Relaxed surfaces of LaGaO3 (Pnma)

Miller indices refer to the conventional cell with roughly a = 5.5 Å, b = 7.8 Å, c = 5.5 Å. A slab's termination, or an adsorbate's site, needn't be the most stable one. Unless it was free, the lattice is the bulk crystal's, which may come from another functional.

A (101) slab (20 Ga, 20 La and 60 O atoms), relaxed in r2SCAN:
100
Lattice="7.7815 0 0 0 7.7954 0 0 0 35.1325" pbc="T T F"
La 1.879 1.919 7.916
La 1.902 5.817 7.919
O 3.294 0.009 7.99
O 3.293 3.829 7.991
O 0.507 3.903 7.987
O 0.507 7.731 7.987
Ga 3.985 3.903 9.673
Ga 7.626 3.882 9.692
Ga 3.985 7.731 9.673
Ga 7.626 7.752 9.692
O 0.315 1.919 9.852
O 3.436 5.817 9.876
O 3.575 1.919 9.993
O 0.337 5.817 9.986
O 5.806 3.931 10.093
O 5.806 7.702 10.092
La 5.691 1.919 11.608
O 0.289 0.059 11.689
O 0.289 3.779 11.689
O 3.633 3.947 11.697
La 5.758 5.817 11.742
O 3.633 7.687 11.697
La 1.893 1.919 11.808
La 1.894 5.817 11.86
O 5.832 0.284 13.416
O 5.832 3.554 13.416
O 7.438 5.817 13.482
O 3.621 1.919 13.61
Ga 3.881 3.875 13.661
Ga 7.756 3.883 13.651
O 4.218 5.817 13.747
Ga 3.881 7.758 13.661
Ga 7.756 7.75 13.651
O 0.245 1.919 13.899
O 1.935 4.152 13.904
O 1.935 7.481 13.904
La 5.868 1.919 15.488
O 4.13 0.128 15.613
La 2.026 1.919 15.57
O 4.13 3.71 15.613
O 7.554 4.097 15.62
O 7.554 7.536 15.62
La 1.834 5.816 15.716
La 5.77 5.816 15.695
O 1.946 0.277 17.344
O 1.946 3.56 17.345
O 7.449 1.919 17.372
O 3.61 5.816 17.38
Ga 0 3.867 17.566
Ga 3.891 3.867 17.566
Ga 0 7.765 17.566
Ga 3.891 7.765 17.566
O 4.171 1.919 17.753
O 5.836 4.175 17.787
O 0.332 5.816 17.761
O 5.836 7.457 17.788
La 2.011 1.918 19.437
La 5.947 1.918 19.416
O 0.228 0.199 19.513
O 0.227 3.638 19.513
O 3.652 4.025 19.519
O 3.651 7.607 19.519
La 1.914 5.816 19.645
La 5.755 5.816 19.562
O 5.846 0.254 21.228
O 5.846 3.583 21.229
O 7.536 5.816 21.233
O 3.564 1.918 21.386
Ga 0.026 3.852 21.481
Ga 3.9 3.86 21.472
O 4.161 5.816 21.522
Ga 0.026 7.78 21.481
Ga 3.9 7.772 21.472
O 0.344 1.918 21.65
O 1.949 4.181 21.717
O 1.949 7.451 21.717
La 5.887 1.918 23.272
La 5.889 5.816 23.324
O 4.149 0.048 23.435
La 2.023 1.918 23.391
O 4.149 3.788 23.436
O 7.493 3.956 23.444
O 7.493 7.676 23.444
La 2.09 5.816 23.524
O 1.975 0.033 25.04
O 1.975 3.803 25.04
O 7.445 1.918 25.146
O 4.206 5.816 25.14
O 4.346 1.918 25.256
O 7.466 5.816 25.281
Ga 0.155 3.853 25.44
Ga 0.155 7.778 25.441
Ga 3.796 0.004 25.459
Ga 3.796 3.832 25.459
O 7.275 0.004 27.146
O 7.275 3.832 27.146
O 4.488 3.906 27.142
O 4.488 7.726 27.142
La 5.88 1.918 27.213
La 5.903 5.816 27.216

A (111) slab (24 Ga, 24 La and 72 O atoms), relaxed in r2SCAN with the first 46 atoms held:
120
Lattice="9.5422 0 0 -3.1492 14.2197 0 0 0 26.0577" pbc="T T F"
La 4.766 0.083 11.305
La 6.398 3.668 11.268
La -1.58 7.192 11.305
La 0.053 10.778 11.268
O 1.388 3.405 11.487
O 4.585 10.515 11.487
O 3.835 4.701 11.793
O -2.511 11.811 11.793
O -0.937 4.904 11.959
O 2.26 12.014 11.959
Ga 3.197 2.853 12.087
Ga 4.795 6.408 12.087
Ga 6.393 9.963 12.087
Ga -1.551 13.518 12.087
O 7.33 0.802 12.214
O 0.984 7.912 12.214
O 2.559 1.005 12.38
O 5.755 8.114 12.38
O 5.005 2.301 12.686
O -1.341 9.411 12.686
La -0.005 2.038 12.906
La 1.627 5.623 12.869
La 3.191 9.148 12.906
La 4.824 12.733 12.869
O 6.16 5.46 13.17
O -0.186 12.57 13.17
O 3.686 6.697 13.698
O -2.66 13.807 13.698
Ga 6.369 1.426 13.829
O 7.478 3.063 13.795
Ga 7.968 4.981 13.829
Ga 0.024 8.536 13.829
O 1.133 10.173 13.795
Ga 1.622 12.091 13.829
O -1.085 6.9 13.864
O 2.111 14.01 13.864
O 2.707 3.266 13.961
O 5.904 10.376 13.961
O 0.233 4.503 14.489
O 3.43 11.613 14.489
La 3.202 0.815 14.753
La 4.766 4.339 14.79
La 6.398 7.925 14.753
La -1.58 11.449 14.79
O 7.734 0.552 14.972
O 1.388 7.662 14.972
O 5.745 2.887 7.48
O -0.601 9.996 7.48
La 7.941 2.743 7.883
La 1.595 9.853 7.883
O 4.622 5.996 8.198
O -1.724 13.106 8.198
O 3.667 0.521 8.355
O 6.864 7.631 8.355
O 8.714 0.732 8.58
Ga 4.808 1.911 8.637
O 2.368 7.842 8.58
Ga -1.538 9.021 8.637
O 0.849 3.528 8.695
Ga 6.345 5.89 8.687
O 4.046 10.638 8.695
Ga -0.001 13 8.687
O 7.715 4.745 9.056
O 1.37 11.855 9.056
La 1.453 1.333 9.351
La 2.951 5.008 9.366
La 4.649 8.443 9.351
La 6.148 12.118 9.366
O 6.157 1.46 9.86
O -0.189 8.57 9.86
O 3.684 2.704 9.969
O 6.881 9.814 9.969
Ga 7.898 0.702 10.324
Ga 0 4.23 10.3
O 0.959 5.928 10.348
Ga 1.553 7.812 10.324
Ga 3.196 11.339 10.3
O 4.155 13.038 10.348
O 8.476 2.627 10.523
O 2.131 9.737 10.523
O 5.973 6.07 10.576
O -0.372 13.18 10.576
O 0.205 0.165 11.017
O 3.401 7.275 11.017
O 0.769 1.849 15.357
O 5.328 2.042 15.369
O 3.966 8.959 15.357
O -1.018 9.152 15.369
Ga 1.568 3.607 15.613
Ga 3.225 7.107 15.591
Ga 4.764 10.717 15.613
Ga -3.12 14.217 15.591
O 2.618 5.222 15.705
O 5.814 12.332 15.705
O 7.284 4.849 15.972
O 0.938 11.959 15.972
O 5.007 6.438 16.051
O -1.339 13.548 16.051
La 0.133 6.345 16.447
La 3.329 13.455 16.447
La 8.18 2.632 16.602
La 1.835 9.741 16.602
O 3.436 3.055 16.972
O 6.632 10.165 16.972
O 4.299 0.173 17.205
Ga 4.866 1.967 17.248
O 0.626 4.16 17.224
O 7.495 7.283 17.205
Ga -1.48 9.077 17.248
O 3.822 11.269 17.224
Ga 6.329 5.871 17.264
Ga -0.017 12.981 17.264
O 8.827 0.117 17.367
O 2.481 7.227 17.367
O 6.519 1.8 17.88
O 0.174 8.91 17.88
La 3.146 5.132 18.097
La 6.343 12.242 18.097
O 5.333 5.088 18.508
O -1.012 12.198 18.508

A (213) slab (28 Ga, 28 La and 84 O atoms), relaxed in r2SCAN with the first 52 atoms held:
140
Lattice="11.0145 0 0 2.7674 14.2989 0 0 0 25.9825" pbc="T T F"
La 5.577 3.259 11.25
O 3.934 10.573 11.166
O 2.419 3.247 11.309
La 10.973 3.109 11.371
O 8.186 3.497 11.376
O 9.439 10.471 11.519
Ga 5.516 11.65 11.662
Ga 11.023 11.65 11.662
O 12.608 12.829 11.805
O 11.093 5.503 11.948
O 5.846 5.753 12.015
La 8.306 5.891 11.952
La 2.688 5.741 12.074
O 7.098 12.727 12.158
O 9.865 13.117 12.324
Ga 0 0 12.412
Ga 5.507 0 12.412
O 9.472 1.246 12.45
O 4.31 13.053 12.375
O 3.917 1.182 12.501
O 6.683 1.572 12.667
O 7.936 8.545 12.81
La 11.094 8.558 12.751
La 5.476 8.407 12.873
O 2.689 8.796 12.877
O 1.174 1.47 13.02
Ga 2.759 2.649 13.163
Ga 8.266 2.649 13.163
O 4.343 3.828 13.306
O 5.596 10.802 13.449
O 11.363 11.052 13.516
La 2.809 11.19 13.453
La 8.205 11.04 13.575
O 9.848 3.726 13.659
O 1.6 4.117 13.825
O 7.06 4.053 13.876
Ga 5.517 5.299 13.914
Ga 11.024 5.299 13.914
O 3.974 6.545 13.951
O 9.434 6.481 14.003
O 12.201 6.871 14.168
O 13.453 13.844 14.311
La 5.597 13.856 14.252
La 10.993 13.706 14.374
O 8.206 14.095 14.378
O 6.691 6.769 14.521
Ga 2.768 7.948 14.664
Ga 8.276 7.948 14.664
O 9.86 9.127 14.808
O 8.345 1.801 14.951
O 3.098 2.052 15.017
La 5.559 2.19 14.955
O 5.919 11.24 7.594
O 11.793 11.378 7.625
Ga 5.47 12.927 7.992
Ga 11.003 12.933 8.043
O 3.857 13.791 8.092
O 9.423 13.83 8.059
O 5.185 7.255 8.349
O 10.9 7.336 8.381
O 6.841 14.089 8.395
La 8.489 6.993 8.544
La 2.867 6.912 8.597
O 12.336 14.087 8.639
Ga 5.533 0.996 8.75
Ga 11.033 1.054 8.781
O 1.482 2.219 8.994
O 2.875 9.26 8.962
O 8.618 9.438 8.968
La 5.422 9.526 9.033
La 11.082 9.63 8.957
O 6.945 2.206 9.262
O 4.225 2.383 9.368
O 9.708 2.379 9.396
O 1.51 5.091 9.38
O 6.986 5.075 9.405
Ga 2.712 3.602 9.462
Ga 8.267 3.638 9.475
O 9.53 5.211 9.688
La 8.146 12.181 9.712
La 2.736 12.254 9.655
O 10.599 12.254 9.863
O 5.333 12.473 9.926
O 4.032 5.119 9.965
Ga 5.583 6.319 10.016
Ga 11.103 6.291 10.03
La 2.763 0.599 10.408
O 7.085 7.58 10.366
O 5.613 0.197 10.512
La 8.183 0.507 10.528
O 0.32 0.421 10.581
O 1.564 7.453 10.701
O 4.278 7.727 10.896
O 9.757 7.695 10.878
Ga 2.782 9.024 10.906
Ga 8.285 9.058 10.88
O 6.73 10.276 10.944
O 12.184 10.192 11.035
La 10.976 2.044 15.043
O 4.299 9.1 15.186
O 7.112 9.422 15.307
O 12.584 9.338 15.413
Ga 11.06 10.532 15.393
Ga 5.543 10.573 15.391
O 4.032 11.859 15.553
O 9.556 11.856 15.57
La 8.329 4.907 15.732
O 6.754 12.135 15.711
La 2.733 4.815 15.816
O 5.167 4.861 15.763
O 10.889 5.059 15.804
O 12.268 11.998 16
Ga 2.714 13.344 16.308
Ga 8.205 13.375 16.304
O 1.503 0.207 16.415
O 2.934 7.128 16.493
O 8.591 7.348 16.534
La 5.464 7.27 16.578
La 11.055 7.366 16.591
O 7.013 0.12 16.68
Ga 8.282 1.682 16.831
Ga 2.822 1.731 16.855
O 6.861 2.974 16.943
O 9.563 0.247 16.965
O 4.042 0.263 17.001
O 1.329 2.969 16.954
O 9.507 3.157 17.129
La 8.365 10.122 17.138
La 2.944 10.221 17.082
O 3.921 3.182 17.445
O 10.729 10.147 17.402
O 5.439 10.311 17.418
Ga 5.503 4.091 17.545
Ga 11.016 4.154 17.531
La 5.449 12.701 17.733
La 10.864 12.639 17.785
O 8.421 12.279 17.968
O 3.096 12.359 17.997
O 5.926 5.717 18.157
O 11.291 5.76 18.256

A (312) slab (28 Ga, 28 La and 84 O atoms), relaxed in r2SCAN with the first 50 atoms held:
140
Lattice="11.0145 0 0 -2.7888 14.3195 0 0 0 26.3894" pbc="T T F"
O -0.349 5.762 11.339
O 5.418 5.514 11.414
La 2.809 5.783 11.396
O 4.303 13.24 11.442
Ga -0.03 11.67 11.696
Ga 5.477 11.67 11.696
O 6.651 10.099 11.949
La -0.081 3.237 11.995
O 8.325 3.506 11.977
O 3.077 3.258 12.052
La 5.538 3.173 12.178
O -1.62 10.617 12.24
O 1.146 10.197 12.303
O 3.934 10.589 12.317
Ga 2.728 9.02 12.445
Ga 8.235 9.02 12.445
O 1.522 7.451 12.573
O 4.311 7.843 12.587
La 2.707 0.548 12.713
O 7.077 7.424 12.651
O 5.168 0.463 12.838
O 10.935 0.215 12.913
La 8.326 0.484 12.895
O -1.195 7.941 12.941
Ga -0.021 6.371 13.195
Ga 5.487 6.371 13.195
O 1.154 4.8 13.448
La 2.647 12.257 13.494
O 0.039 12.526 13.477
O 5.805 12.278 13.551
O 3.897 5.317 13.739
La 8.266 12.193 13.677
O 6.663 4.898 13.802
O 9.451 5.29 13.816
Ga 2.738 3.721 13.944
Ga 8.245 3.721 13.944
O 1.579 2.124 14.15
O 7.039 2.152 14.072
O 9.828 2.544 14.087
La 5.435 9.568 14.212
O 7.896 9.483 14.337
O 4.322 2.642 14.44
O 2.649 9.235 14.412
La 0.04 9.504 14.394
Ga -0.011 1.071 14.694
Ga 5.497 1.071 14.694
O 3.882 13.82 14.947
La 8.164 6.958 14.993
O 5.556 7.227 14.976
O 0.308 6.979 15.05
O 5.58 11.996 7.408
Ga 5.478 10.335 8.037
O 1.116 12.327 7.991
O 3.929 9.22 8.066
O 2.326 1.837 8.332
O 8.191 1.663 8.438
O 7.143 9.415 8.359
La 0.061 2.027 8.577
La 5.797 1.992 8.617
Ga 2.896 7.853 8.859
Ga 8.084 7.853 8.877
O 9.562 6.749 9.034
La 5.568 13.626 9.032
La -0.049 13.834 9.035
O 8.266 14.042 8.959
O 1.259 6.976 9.147
O 3.171 13.987 9.053
La 2.487 11.367 9.3
O 4.07 6.569 9.407
O 6.706 6.78 9.411
O 4.373 3.713 9.504
Ga 5.483 5.273 9.549
Ga 0.01 5.469 9.497
O 9.884 3.837 9.606
O 6.966 4.034 9.579
O 1.459 4.214 9.924
O -0.27 10.75 9.94
O 5.19 10.955 9.855
Ga 2.786 2.723 10.016
La 8.381 11.092 9.967
Ga 8.304 2.674 10.106
O 4.009 1.153 10.417
O 2.692 8.876 10.443
O 8.547 8.695 10.527
La 5.387 8.557 10.579
La 0.037 8.509 10.696
O 9.547 1.298 10.809
O 1.223 1.566 10.806
O 6.732 1.613 10.838
Ga 2.765 14.31 10.943
Ga 8.221 14.3 10.938
O 1.516 12.748 11.071
O 7.02 12.732 11.076
O -1.241 13.123 11.119
La 8.201 5.752 11.191
O 1.164 14.263 15.22
La 2.779 6.896 15.255
O -1.598 13.948 15.29
O 9.441 0.069 15.376
Ga -0.057 12.765 15.423
Ga 5.489 12.822 15.469
O -1.255 11.219 15.571
O 4.258 11.167 15.629
O 1.487 11.5 15.623
La -0.152 4.3 15.705
O 8.239 3.93 15.826
O 2.437 4.069 15.849
O 6.975 11.639 15.966
La 5.659 4.151 16.064
La 2.699 1.671 16.333
Ga 2.698 9.996 16.297
O 0.321 1.924 16.447
Ga 8.176 10.078 16.356
O -1.444 8.72 16.514
O 5.705 1.526 16.606
O 4.033 8.61 16.84
O 1.107 8.977 16.766
Ga -0.084 7.373 16.857
Ga 5.527 7.419 16.867
O 6.612 9.055 16.858
La 8.121 1.747 16.993
O 9.579 6.032 16.954
O 6.891 6.151 17.021
La 2.672 13.228 17.049
O 4.126 5.711 17.191
O 1.291 6.152 17.332
O -0.042 13.044 17.419
O 5.093 13.169 17.416
La 8.264 13.355 17.376
Ga 2.514 4.839 17.613
Ga 8.305 4.816 17.598
La -0.155 10.73 17.797
La 5.252 10.745 17.776
O 9.773 3.502 18
O 7.029 3.553 18.03
O 2.864 11.046 17.955
O 8.595 11.04 18.048
Ga 0.198 2.423 18.329
O 1.924 3.234 18.371
O 10.796 0.748 18.847

A (130) slab (20 Ga, 20 La and 60 O atoms), relaxed in r2SCAN:
100
Lattice="5.5228 0 0 0 18.2468 0 0 0 27.4111" pbc="T T F"
O 5.229 2.128 7.977
O 3.591 7.197 8.041
O 0.815 16.283 8.067
La 2.983 2.378 8.165
O 1.496 4.408 8.459
Ga 2.766 5.718 8.626
O 3.894 13.948 8.669
Ga 5.497 14.802 8.677
O 3.138 0.06 9.008
La 2.742 9.156 9.003
O 0.46 8.893 9.075
La 0.032 18.212 9.089
O 4.134 4.556 9.203
O 1.353 13.783 9.417
Ga 0.12 3.348 9.478
O 4.076 11.122 9.706
Ga 2.887 12.604 9.651
O 1.499 2.052 10.007
La 5.392 6.774 10.029
La 2.657 15.797 10.06
O 2.239 6.489 10.275
O 5.035 15.729 10.339
O 1.506 11.278 10.364
O 4.171 2.208 10.482
Ga 0.006 10.034 10.553
Ga 2.806 0.797 10.841
O 4.013 8.659 10.969
O 1.353 17.745 11.092
O 0.422 4.157 11.301
O 3.233 13.275 11.401
La 2.81 4.131 11.459
La 0.101 13.22 11.451
O 1.316 8.764 11.643
O 4.166 17.948 11.675
Ga 2.749 7.458 11.947
Ga 0.013 16.569 12.024
O 4.277 6.2 12.146
O 1.482 15.257 12.252
La 2.759 10.741 12.423
O 5.163 10.843 12.388
La 0.017 1.696 12.48
O 2.409 1.638 12.586
O 1.536 6.258 12.9
O 4.209 15.473 12.972
Ga 0.043 5.019 13.056
Ga 2.818 14.126 13.143
O 1.445 12.739 13.429
O 4.126 3.703 13.454
La 0.073 8.294 13.654
O 3.216 8.312 13.662
O 0.454 17.399 13.749
La 2.834 17.417 13.758
O 1.364 3.761 13.957
O 4.207 12.972 13.982
Ga 0.057 11.585 14.268
Ga 2.804 2.445 14.355
O 1.448 10.238 14.439
O 4.297 1.206 14.512
O 5.17 5.827 14.825
La 2.778 5.768 14.931
O 2.401 14.868 15.023
La 5.52 14.97 14.988
O 4.244 10.454 15.159
O 1.516 1.264 15.265
Ga 2.775 9.142 15.387
Ga 5.51 0.006 15.464
O 1.404 7.763 15.736
O 4.078 16.947 15.768
La 0.049 3.333 15.952
O 0.471 12.436 16.01
La 2.862 12.491 15.96
O 3.183 3.307 16.111
O 4.114 7.966 16.319
O 1.251 17.052 16.442
Ga 0.045 6.667 16.57
O 1.41 5.256 16.929
Ga 2.768 15.677 16.859
O 4.268 14.433 17.047
O 5 0.975 17.136
O 2.274 9.982 17.072
La 2.63 0.69 17.382
O 4.26 5.412 17.404
La 5.419 9.913 17.351
O 1.314 14.589 17.705
Ga 0.125 13.107 17.76
Ga 2.881 4.116 17.933
O 4.115 11.928 17.995
O 1.372 2.908 18.208
La 2.793 7.499 18.322
O 3.221 16.818 18.336
O 0.376 7.404 18.404
La 5.504 16.555 18.408
Ga 2.736 10.909 18.734
O 1.132 11.763 18.742
Ga 0.005 1.746 18.785
O 4.258 3.056 18.952
La 0.221 5.086 19.246
O 3.576 9.428 19.344
O 0.829 0.267 19.37
O 2.468 5.337 19.434

A (110) slab (12 Ga, 12 La and 36 O atoms), relaxed in r2SCAN:
60
Lattice="5.5228 0 0 0 9.5298 0 0 0 29.2359" pbc="T T F"
La 2.794 7.974 8.033
O 5.077 8.075 8.009
O 1.754 5.83 8.074
O 1.802 0.495 8.181
Ga 0.19 9.47 9.055
Ga 2.725 4.857 9.222
O 4.098 3.738 9.649
La 2.695 1.655 10.073
La 0.107 6.283 10.081
O 0.26 1.501 10.205
O 3.282 6.413 10.171
O 1.219 8.336 10.224
O 3.925 9.148 10.169
O 1.431 4.128 10.379
Ga 5.428 3.186 11.145
Ga 2.788 7.964 11.306
O 3.991 2.279 12.125
O 5.093 4.821 12.24
La 5.451 0.107 12.301
O 2.352 0 12.426
O 1.551 6.802 12.369
La 2.697 4.69 12.54
O 4.284 7.536 12.461
O 1.223 2.556 12.594
Ga 5.489 6.36 13.448
Ga 2.708 1.602 13.494
O 4.192 0.639 14.376
O 3.092 3.213 14.575
O 1.16 5.243 14.607
O 3.921 5.875 14.629
La 2.746 8.024 14.55
La 5.508 3.094 14.686
O 0.331 7.905 14.661
O 1.431 0.949 14.86
Ga 5.47 9.516 15.742
Ga 2.727 4.758 15.788
O 3.984 8.562 16.642
La 5.459 6.427 16.696
O 5.113 1.588 16.81
O 1.523 3.582 16.775
La 2.69 1.481 16.935
O 4.312 4.316 16.867
O 2.331 6.297 16.996
O 1.23 8.839 17.111
Ga 0.027 3.154 17.93
Ga 2.667 7.932 18.091
O 4.193 6.99 18.857
O 3.021 0.087 19.031
O 3.981 2.782 19.012
O 1.163 1.97 19.067
O 0.521 4.704 19.065
La 2.868 4.835 19.155
La 5.457 9.463 19.163
O 1.337 7.38 19.587
Ga 5.487 6.26 20.014
Ga 2.951 1.648 20.181
O 4.563 1.093 21.055
O 2.315 3.042 21.227
La 0.033 3.143 21.202
O 4.515 5.287 21.162

A (051) slab (28 Ga, 28 La and 84 O atoms), relaxed in r2SCAN:
140
Lattice="5.5014 0 0 0 28.6896 0 0 0 26.2491" pbc="T T F"
O 2.635 26.694 7.494
O 4.426 0.688 8.044
O 2.677 14.946 7.991
Ga 2.91 28.378 8.002
O 0.151 8.428 8.315
O 2.604 22.718 8.337
O 1.493 0.753 8.485
La 2.61 8.031 8.499
La 0.236 22.378 8.535
Ga 0.063 2.036 8.732
O 2.825 10.391 8.843
Ga 2.712 16.541 8.779
O 0 24.648 8.888
La 2.941 25.006 8.95
O 4.179 3.376 9.238
La 5.338 10.509 9.18
O 1.41 3.33 9.299
O 1.271 17.59 9.292
O 4.119 17.652 9.25
Ga 2.786 4.696 9.434
O 1.441 6.125 9.446
O 3.953 6.308 9.414
O 4.344 20.569 9.36
Ga 5.491 19.051 9.476
La 2.55 13.405 9.665
O 1.401 20.4 9.655
La 0.152 27.685 9.809
Ga 0.002 7.302 9.94
O 0.114 13.635 9.854
O 3.127 27.919 9.929
Ga 2.858 21.689 9.971
O 5.376 1.305 10.531
La 2.861 1.603 10.466
O 2.818 15.609 10.532
La 5.394 15.926 10.598
O 1.533 8.599 10.661
O 4.258 8.86 10.672
O 4.165 23.043 10.706
O 1.356 22.919 10.758
Ga 2.734 10.172 10.877
Ga 0.105 24.475 10.863
O 1.643 25.724 10.89
O 1.153 11.31 10.956
O 3.938 11.703 11.023
O 4.396 25.95 11.1
La 0.086 4.172 11.181
La 2.693 18.593 11.238
O 2.842 4.57 11.338
O 5.4 18.836 11.363
Ga 5.499 12.778 11.62
Ga 2.873 27.071 11.661
O 5.414 6.572 11.786
O 2.995 20.879 11.845
La 2.868 6.901 11.946
La 0.003 21.241 11.968
O 1.303 28.213 12.11
O 1.557 13.838 12.253
Ga 0.064 1.068 12.446
O 1.581 2.333 12.398
O 4.299 14.154 12.392
Ga 2.748 15.412 12.475
O 1.175 16.599 12.483
O 4.097 28.451 12.451
O 4.347 2.623 12.709
La 0.139 9.502 12.74
O 3.943 16.933 12.658
La 2.762 23.859 12.673
O 2.714 9.935 12.84
O 0.091 24.273 12.844
Ga 2.76 3.717 13.101
Ga 0.009 18.054 13.148
O 5.465 11.836 13.409
O 2.841 26.188 13.405
La 2.89 12.27 13.509
O 1.596 19.149 13.54
O 1.193 4.838 13.591
La 0.011 26.601 13.576
O 3.926 5.173 13.766
Ga 5.499 6.359 13.774
Ga 2.815 20.703 13.803
O 1.346 22.01 13.798
O 1.549 7.617 13.857
O 4.332 19.438 13.851
O 4.308 7.934 13.996
O 4.054 22.248 14.139
La 2.754 0.531 14.281
La 0.117 14.87 14.303
O 0.244 0.892 14.404
O 2.664 15.2 14.463
Ga 2.748 8.993 14.629
Ga 0.122 23.39 14.588
O 2.65 2.935 14.886
O 0.092 17.202 14.911
La 5.444 3.178 15.011
La 2.837 17.599 15.068
O 1.645 24.51 15.149
O 1.187 10.068 15.226
O 3.904 10.461 15.293
Ga 5.485 11.599 15.372
O 4.393 24.737 15.359
Ga 2.856 25.986 15.386
O 1.415 27.418 15.543
O 4.107 27.542 15.491
O 1.507 12.912 15.577
O 4.284 13.172 15.588
La 2.643 5.845 15.651
O 0.067 6.162 15.717
O 2.626 20.466 15.718
La 0.11 20.168 15.784
Ga 0.107 0.082 16.278
Ga 2.753 14.469 16.309
O 0.376 22.542 16.32
O 2.865 8.136 16.395
La 2.903 22.775 16.441
O 4.152 1.371 16.594
La 5.301 8.367 16.584
Ga 2.74 2.721 16.773
O 1.202 15.463 16.835
O 4.192 15.646 16.804
Ga 0.036 17.075 16.815
O 1.593 1.202 16.889
O 4.161 18.441 16.95
O 1.368 4.119 16.999
O 4.022 4.182 16.957
O 1.428 18.395 17.012
La 2.587 11.262 17.069
La 0.191 25.455 17.299
O 0.074 11.38 17.406
O 2.751 25.813 17.361
Ga 5.463 5.231 17.47
Ga 2.814 19.735 17.517
La 2.987 28.083 17.714
La 5.361 13.74 17.75
O 4.244 21.018 17.764
O 2.901 13.343 17.934
O 5.354 27.743 17.912
O 1.676 21.083 18.205
Ga 0.16 22.083 18.247
O 5.428 6.826 18.258
O 5.386 23.767 18.755

A (213) slab (28 Ga, 28 La and 84 O atoms), relaxed in r2SCAN with the first 52 atoms held:
140
Lattice="11.0145 0 0 2.7674 14.2989 0 0 0 26.2743" pbc="T T F"
La 5.577 3.259 11.198
La 10.973 3.109 11.32
O 2.419 3.247 11.257
O 8.186 3.497 11.324
O 9.439 10.471 11.467
Ga 5.516 11.65 11.61
Ga 11.023 11.65 11.61
O 12.608 12.829 11.753
O 11.093 5.503 11.896
La 8.306 5.891 11.9
La 2.688 5.741 12.022
O 5.846 5.753 11.963
O 7.098 12.727 12.106
O 4.31 13.053 12.324
O 9.865 13.117 12.272
Ga 0 0 12.361
Ga 5.507 0 12.361
O 3.917 1.182 12.45
O 9.472 1.246 12.398
O 6.683 1.572 12.615
La 11.094 8.558 12.699
La 5.476 8.407 12.821
O 7.936 8.545 12.758
O 2.689 8.796 12.825
O 1.174 1.47 12.968
Ga 2.759 2.649 13.111
Ga 8.266 2.649 13.111
O 4.343 3.828 13.255
O 5.596 10.802 13.398
La 2.809 11.19 13.402
La 8.205 11.04 13.524
O 11.363 11.052 13.464
O 9.848 3.726 13.607
O 1.6 4.117 13.773
O 7.06 4.053 13.825
Ga 5.517 5.299 13.862
Ga 11.024 5.299 13.862
O 3.974 6.545 13.899
O 9.434 6.481 13.951
O 12.201 6.871 14.117
La 5.597 13.856 14.2
La 10.993 13.706 14.322
O 13.453 13.844 14.26
O 8.206 14.095 14.326
O 6.691 6.769 14.469
Ga 2.768 7.948 14.612
Ga 8.276 7.948 14.612
O 9.86 9.127 14.756
O 8.345 1.801 14.899
La 5.559 2.19 14.903
La 10.954 2.04 15.025
O 3.098 2.052 14.965
O 11.639 11.32 7.431
Ga 11.176 12.963 7.957
O 9.709 14.011 8.075
O 5.158 7.259 8.284
O 10.928 7.334 8.324
O 12.792 13.936 8.27
La 2.829 6.885 8.538
La 8.498 7.014 8.505
O 7.045 14.009 8.461
Ga 5.582 1.027 8.679
Ga 10.914 1.188 8.802
O 1.507 2.074 8.8
O 2.906 9.284 8.924
O 8.572 9.467 8.874
La 11.048 9.664 8.873
O 6.921 2.274 9.218
La 5.367 9.378 9.201
O 4.194 2.397 9.296
O 1.476 5.014 9.28
O 6.988 5.127 9.333
O 9.624 2.357 9.367
Ga 2.693 3.555 9.409
Ga 8.226 3.673 9.44
O 9.535 5.179 9.6
La 8.16 12.303 9.629
La 2.835 12.177 9.779
O 5.226 12.306 9.765
O 10.723 12.311 9.791
O 4.005 5.151 9.893
Ga 5.571 6.287 9.969
Ga 11.093 6.268 9.975
La 2.865 0.474 10.254
O 7.023 7.638 10.28
O 0.363 0.341 10.455
O 5.695 0.264 10.497
La 8.134 0.489 10.525
O 1.57 7.425 10.618
O 9.723 7.683 10.763
O 4.289 7.763 10.781
Ga 8.282 9.08 10.842
Ga 2.736 9 10.882
O 12.202 10.211 10.941
O 6.728 10.276 10.892
O 3.946 10.493 11.21
O 4.316 9.017 15.134
O 7.112 9.43 15.199
O 12.559 9.334 15.337
Ga 5.498 10.544 15.36
Ga 11.054 10.575 15.353
O 9.516 11.84 15.446
O 4.041 11.872 15.447
O 6.759 12.104 15.643
O 5.176 4.831 15.67
La 2.826 4.699 15.768
O 10.876 5.149 15.821
La 8.241 4.906 15.856
O 12.204 12.065 15.908
O 1.5 0.19 16.337
O 2.779 7.063 16.344
Ga 2.715 13.291 16.251
Ga 8.214 13.331 16.252
La 11.051 7.523 16.4
O 8.662 7.487 16.502
O 7.04 0.06 16.593
La 5.513 7.214 16.62
Ga 2.863 1.658 16.798
Ga 8.278 1.685 16.796
O 4.028 0.171 16.935
O 9.595 0.3 16.896
O 1.388 2.919 16.882
O 6.859 2.913 16.896
La 8.327 10.114 17.075
O 9.587 3.213 17.153
O 4.082 3.023 17.26
La 2.873 10.039 17.251
O 10.709 10.174 17.288
Ga 11.159 4.167 17.428
O 5.47 10.269 17.352
Ga 5.484 4.219 17.523
O 6.779 5.562 17.623
La 5.401 12.645 17.662
La 10.876 12.637 17.758
O 3.062 12.335 17.933
O 8.472 12.258 17.915
O 4.163 5.699 18.116
O 11.991 5.661 18.159
Ga 2.601 6.633 18.266
O 2.382 8.361 18.7
